Relaxed crystal structures

La3ScO6 (Ia-3), relaxed in HSE06:
{"group": "Ia-3", "cell": {"a": 10.975}, "sites": [["Sc", "8a", 0, 0, 0], ["La", "24d", 0.2841, 0, 0.25], ["O", "48e", 0.0895, 0.1298, 0.6241]]}

La2B4O9 (P-1), relaxed in HSE06:
{"group": "P-1", "cell": {"a": 6.342, "b": 6.719, "c": 7.681, "alpha": 101.53, "beta": 96.47, "gamma": 102.53}, "sites": [["La", "2i", 0.0419, 0.0936, 0.2815], ["La", "2i", 0.3841, 0.6781, 0.3559], ["B", "2i", 0.1296, 0.3564, 0.6582], ["B", "2i", 0.163, 0.6677, 0.9225], ["B", "2i", 0.2216, 0.3347, 0.9808], ["B", "2i", 0.492, 0.1572, 0.1829], ["O", "2i", 0.0082, 0.7732, 0.0113], ["O", "2i", 0.0491, 0.5321, 0.7501], ["O", "2i", 0.0669, 0.8099, 0.4331], ["O", "2i", 0.2556, 0.2671, 0.7961], ["O", "2i", 0.2674, 0.5595, 0.0341], ["O", "2i", 0.2771, 0.4039, 0.5314], ["O", "2i", 0.3177, 0.847, 0.8827], ["O", "2i", 0.3515, 0.2755, 0.1308], ["O", "2i", 0.4372, 0.0579, 0.3159]]}
